Relaxed surfaces of TiVSb4 (P4/mcc)

Miller indices refer to the conventional cell with roughly a = 6.7 Å, c = 5.7 Å. A slab's termination, or an adsorbate's site, needn't be the most stable one. Unless it was free, the lattice is the bulk crystal's, which may come from another functional.

A (110) slab (24 Sb, 6 Ti and 6 V atoms), relaxed in r2SCAN with the first 12 atoms held:
36
Lattice="5.8687 0 0 0 9.362 0 0 0 27.3262" pbc="T T F"
Sb 0 3.77 12.031
Sb 2.934 5.592 12.031
Sb 0 0.911 12.057
Sb 2.934 8.451 12.057
Sb 2.934 2.327 13.474
Sb 0 7.035 13.474
V 1.467 0 14.385
V 4.401 0 14.385
Ti 1.467 4.681 14.385
Ti 4.401 4.681 14.385
Sb 0 2.327 15.295
Sb 2.934 7.035 15.295
Sb 2.943 0.901 7.324
Sb 5.86 8.461 7.324
Sb 2.936 4.048 7.406
Sb 5.867 5.314 7.406
Sb 5.866 2.299 8.581
Sb 2.937 7.063 8.581
Ti 1.467 0 9.719
Ti 4.401 0 9.725
V 1.467 4.681 9.818
V 4.401 4.681 9.818
Sb 2.933 2.349 10.517
Sb 0.001 7.013 10.517
Sb 2.934 0.902 16.672
Sb 2.934 3.748 16.671
Sb 0 5.614 16.671
Sb 0 8.46 16.672
Sb 0 2.353 18.634
Sb 2.934 7.009 18.634
V 1.467 4.681 18.881
V 4.401 4.681 18.88
Ti 1.467 0 18.959
Ti 4.401 0 18.96
Sb 2.935 2.334 20.048
Sb 0 7.028 20.048

A (110) slab (48 Sb, 12 Ti and 12 V atoms, net moment 0.8 μB), relaxed in r2SCAN with the first 32 atoms held:
72
Lattice="5.8687 0 0 0 18.7239 0 0 0 28.7429" pbc="T T F"
Sb 0 3.77 12.031
Sb 2.934 5.592 12.031
Sb 0 13.132 12.031
Sb 2.934 14.954 12.031
Sb 0 0.911 12.057
Sb 2.934 8.451 12.057
Sb 0 10.273 12.057
Sb 2.934 17.813 12.057
Sb 2.934 2.327 13.474
Sb 0 7.035 13.474
Sb 2.934 11.689 13.474
Sb 0 16.397 13.474
V 1.467 0 14.385
V 4.401 0 14.385
Ti 1.467 4.681 14.385
Ti 4.401 4.681 14.385
V 1.467 9.362 14.385
V 4.401 9.362 14.385
Ti 1.467 14.043 14.385
Ti 4.401 14.043 14.385
Sb 0 2.327 15.295
Sb 2.934 7.035 15.295
Sb 0 11.689 15.295
Sb 2.934 16.397 15.295
Sb 2.934 0.911 16.712
Sb 2.934 3.77 16.738
Sb 0 5.592 16.738
Sb 0 8.451 16.712
Sb 2.934 10.273 16.712
Sb 2.934 13.132 16.738
Sb 0 14.954 16.738
Sb 0 17.813 16.712
Sb 2.669 0.994 7.322
Sb 0.244 17.738 7.332
Sb 3.04 3.985 7.402
Sb 0.621 5.565 7.381
Sb 2.321 13.126 7.385
Sb 5.782 14.74 7.393
Sb 0.102 2.283 8.574
Sb 2.861 7.057 8.592
Sb 0.066 11.665 8.6
Sb 2.852 16.436 8.612
Ti 4.402 0.006 9.66
V 4.406 4.766 9.738
V 4.387 13.963 9.721
Ti 1.467 0.003 9.788
V 1.513 4.673 9.833
Ti 1.467 9.357 9.845
Ti 4.402 9.357 9.769
V 1.421 14.052 9.829
Sb 2.982 2.366 10.532
Sb 0.036 7.026 10.498
Sb 2.907 11.692 10.468
Sb 5.815 16.36 10.508
Sb 5.857 2.371 18.272
Sb 2.945 6.99 18.269
V 4.403 4.681 18.925
Ti 1.465 0.03 19.02
Ti 4.409 0.007 18.959
Ti 1.467 9.333 19.019
Ti 4.393 9.356 18.959
Sb 5.85 11.691 19.002
V 1.465 14.044 18.964
V 4.4 14.043 18.959
Sb 2.952 16.396 19.002
V 1.473 4.68 19.104
Sb 3.012 2.378 20.193
Sb 5.793 6.982 20.189
Sb 2.916 11.647 20.168
Sb 0.018 16.443 20.169
Sb 5.344 3.625 21.395
Sb 3.451 5.746 21.392

A (112) slab (40 Sb, 10 Ti and 10 V atoms), relaxed in r2SCAN:
60
Lattice="9.362 0 0 0 11.0493 0 0 0 26.1638" pbc="T T F"
Sb 2.347 2.965 7.385
Sb 2.334 8.488 7.386
Sb 8.476 1.145 8.015
Sb 5.576 1.206 8.011
Sb 5.567 6.668 8.014
Sb 8.467 6.732 8.01
Ti 9.306 4.036 8.227
Ti 4.737 9.559 8.228
V 4.687 4.044 8.434
V 9.356 9.568 8.434
Sb 2.357 0.13 8.704
Sb 2.323 5.655 8.705
Sb 7.02 4.027 9.845
Sb 7.023 9.551 9.844
Sb 0.917 2.724 10.573
Ti 0.019 5.514 10.613
Sb 3.765 8.25 10.574
Ti 4.662 11.039 10.613
V 0.015 0.016 10.661
Sb 3.769 2.754 10.665
V 4.666 5.541 10.662
Sb 0.912 8.279 10.665
Sb 7.039 1.543 11.322
Sb 7.004 7.068 11.322
Sb 2.356 5.483 12.333
Sb 2.325 11.007 12.333
Ti 4.684 1.489 13.082
V 9.347 1.489 13.082
Sb 8.464 4.23 13.075
Sb 5.579 4.272 13.088
V 4.695 7.013 13.082
Ti 9.358 7.013 13.082
Sb 5.579 9.755 13.075
Sb 8.464 9.797 13.088
Sb 2.325 3.019 13.831
Sb 2.356 8.544 13.831
Sb 7.039 1.434 14.841
Sb 7.004 6.959 14.842
Sb 3.769 0.223 15.499
V 0.015 2.961 15.502
Sb 0.912 5.748 15.498
V 4.666 8.486 15.502
Sb 0.917 0.254 15.591
Ti 4.662 2.988 15.55
Sb 3.765 5.777 15.589
Ti 0.019 8.513 15.55
Sb 7.023 4.476 16.32
Sb 7.02 10 16.319
Sb 2.357 2.848 17.46
Sb 2.323 8.372 17.459
V 9.356 4.458 17.729
V 4.687 9.983 17.73
Ti 4.737 4.468 17.936
Ti 9.306 9.991 17.936
Sb 8.476 1.833 18.149
Sb 5.567 7.358 18.15
Sb 5.576 1.771 18.153
Sb 8.467 7.295 18.154
Sb 2.347 0.012 18.778
Sb 2.334 5.538 18.777

A (211) slab (32 Sb, 8 Ti and 8 V atoms), relaxed in r2SCAN:
48
Lattice="8.8467 0 0 1.0605 10.9983 0 0 0 23.9513" pbc="T T F"
Sb 5.962 2.82 7.521
Sb 6.437 8.219 7.472
V 1.51 0.643 7.733
Ti 2.162 6.129 7.7
Sb 2.057 3.342 7.814
Sb 8.339 5.173 7.78
Sb 2.647 8.85 7.82
Sb 8.741 10.775 7.829
Sb 4.311 0.4 8.266
Sb 4.955 5.776 8.293
Ti 8.921 7.925 8.785
V 8.391 2.463 8.886
Ti 7.006 9.664 9.946
V 6.548 4.163 10.008
Sb 3.761 3.168 10.318
Sb 4.263 8.652 10.331
Sb 1.284 0.722 10.414
Sb 1.856 6.222 10.416
Sb 6.654 1.371 10.73
Sb 7.204 6.84 10.725
Sb 9.685 9.413 11.138
Ti 3.984 0.369 11.237
Sb 9.18 3.928 11.151
V 4.557 5.852 11.23
Ti 2.031 2.183 12.714
V 2.519 7.698 12.721
Sb 6.237 4.137 12.813
Sb 6.742 9.622 12.8
Sb 8.207 1.181 13.222
Sb 8.717 6.709 13.226
Sb 4.731 1.829 13.537
Sb 5.22 7.328 13.536
Sb 2.812 4.898 13.62
Sb 3.314 10.382 13.633
V 9.374 9.387 13.944
Ti 8.916 3.886 14.005
V 6.47 0.088 15.066
Ti 7.001 5.625 15.166
Sb 1.703 2.153 15.686
Sb 2.12 7.774 15.658
Sb 7.18 2.775 16.123
Sb 4.429 4.7 16.131
Sb 5.019 10.208 16.137
V 4.504 1.909 16.219
Sb 7.584 8.377 16.171
Ti 4.914 7.421 16.252
Sb 1.113 10.73 16.43
Sb 0.638 5.331 16.48

A (101) slab (24 Sb, 6 Ti and 6 V atoms), relaxed in r2SCAN:
36
Lattice="6.6199 0 0 0 8.8467 0 0 0 26.5452" pbc="T T F"
Sb 1.039 7.629 7.413
Sb 4.252 3.185 7.487
Ti 6.552 5.114 7.909
V 3.206 0.667 8.069
Sb 1.122 2.475 8.116
Sb 4.457 6.926 8.061
Sb 2.407 5.137 9.299
Sb 5.699 0.702 9.372
V 3.31 2.43 10.11
Ti 0.025 6.84 10.054
Sb 5.566 4.163 10.414
Sb 2.28 8.593 10.471
Sb 1.015 2.661 11.748
Sb 4.32 7.049 11.772
V 3.32 4.356 12.182
Ti 6.619 8.786 12.179
Sb 4.321 1.643 12.591
Sb 1.03 6.05 12.603
Sb 5.589 4.57 13.945
Sb 2.298 0.131 13.958
Ti 0.001 1.834 14.369
V 3.3 6.264 14.366
Sb 2.3 3.571 14.776
Sb 5.605 7.959 14.8
Sb 4.34 2.028 16.077
Sb 1.054 6.457 16.134
V 3.31 8.19 16.439
Ti 6.595 3.781 16.494
Sb 0.92 1.072 17.176
Sb 4.212 5.483 17.249
Sb 5.497 8.145 18.432
V 3.413 1.106 18.479
Sb 2.162 3.695 18.487
Ti 0.067 5.506 18.639
Sb 5.58 2.991 19.135
Sb 2.367 7.435 19.061

A (110) slab (48 Sb, 12 Ti and 12 V atoms, net moment 1.9 μB), relaxed in r2SCAN:
72
Lattice="9.362 0 0 0 11.7373 0 0 0 28.7691" pbc="T T F"
Sb 0.907 9.021 7.395
Sb 8.455 11.519 7.395
Sb 4.008 8.962 7.459
Sb 5.353 11.578 7.459
Sb 7.041 2.998 8.638
Sb 2.321 5.805 8.638
Sb 7.032 8.819 8.663
Sb 2.33 11.721 8.663
Ti 9.279 1.385 9.704
Ti 0.083 7.418 9.704
V 4.782 1.356 9.847
Ti 0 4.401 9.756
V 4.681 4.401 9.83
V 4.58 7.447 9.847
Ti 0 10.27 9.858
V 4.681 10.27 9.914
Sb 2.363 2.866 10.178
Sb 6.999 5.937 10.178
Sb 2.337 8.874 10.629
Sb 7.025 11.666 10.629
Sb 5.612 2.915 12.044
Sb 8.457 2.889 12.023
Sb 0.905 5.914 12.023
Sb 3.749 5.888 12.044
Sb 0.91 0 12.128
Sb 5.607 8.823 12.123
Sb 8.452 8.802 12.128
Sb 3.755 11.717 12.123
Sb 2.327 2.899 13.301
Sb 7.035 5.904 13.301
Sb 2.32 8.832 13.522
Sb 7.042 11.708 13.522
V 0 4.401 14.297
Ti 4.681 4.401 14.309
V 0.011 1.467 14.385
Ti 4.678 1.467 14.385
Ti 4.684 7.336 14.385
V 9.351 7.336 14.385
V 0 10.27 14.472
Ti 4.681 10.27 14.461
Sb 7.042 2.963 15.247
Sb 2.32 5.84 15.247
Sb 2.327 0.035 15.468
Sb 7.035 8.768 15.468
Sb 0.91 2.934 16.641
Sb 3.755 2.955 16.647
Sb 5.607 5.848 16.647
Sb 8.452 5.869 16.641
Sb 5.612 0.02 16.725
Sb 8.457 0.045 16.746
Sb 0.905 8.758 16.746
Sb 3.749 8.783 16.725
Sb 7.025 3.006 18.14
Sb 2.337 5.797 18.14
Sb 2.363 0.068 18.591
Sb 6.999 8.735 18.591
V 4.782 1.579 18.922
Ti 0 4.401 18.911
V 4.681 4.401 18.855
V 4.58 7.224 18.922
V 4.681 10.27 18.939
Ti 0 10.27 19.013
Ti 9.279 1.549 19.065
Ti 0.083 7.254 19.065
Sb 2.33 2.951 20.106
Sb 7.032 5.852 20.106
Sb 2.321 8.867 20.131
Sb 7.041 11.674 20.131
Sb 5.353 3.093 21.31
Sb 4.008 5.71 21.31
Sb 8.455 3.152 21.374
Sb 0.907 5.651 21.374
